Relaxed point defects in Au2Al2InSn (Cmc21)

Each is one defect in a periodic cell, named by the atoms that it adds and removes. Nearby atoms may have rearranged, and its site needn't be the most stable one. Unless it was free, the lattice is the bulk crystal's, which may come from another functional.

One interstitial H atom (Al12Au12HIn6Sn6), relaxed in r2SCAN with the lattice free:
37
Lattice="0 6.4533 -6.4195 -5.8624 3.2632 6.4559 0.0001 6.5265 12.9119" pbc="T T T"
H -0.039 4.8 -3.203
In -0.036 6.156 -1.904
Sn -0.036 2.631 -0.986
Sn -0.036 9.181 -0.944
Au -1.692 4.865 0.03
Au -4.23 8.13 0.03
In -0.036 0.589 1.036
In -0.036 7.107 1.118
Al -2.94 6.484 1.64
Al -2.989 9.744 1.661
Sn -0.036 3.868 2.234
Sn -0.036 10.335 2.251
Au -1.688 1.645 3.223
Au -4.245 4.852 3.25
Au -1.725 8.104 3.255
In -0.036 5.919 4.273
Al -2.961 3.259 4.846
Al -3 6.497 4.859
Al -2.953 9.747 4.88
Sn -0.036 9.106 5.388
Au -1.711 4.903 6.461
Au -4.243 8.128 6.485
Au -1.705 11.393 6.486
In -0.036 7.026 7.474
Al -2.966 6.522 8.086
Al -2.995 9.747 8.096
Al -2.945 13.007 8.117
Sn -0.036 10.07 8.4
Au -4.246 4.908 9.678
Au -1.69 8.115 9.706
Au -4.21 11.367 9.71
In -0.036 5.931 10.724
Al -2.973 6.522 11.302
Al -2.935 9.76 11.316
Al -2.982 13.01 11.336
Au -4.223 8.166 12.917
Al -2.969 9.785 14.542
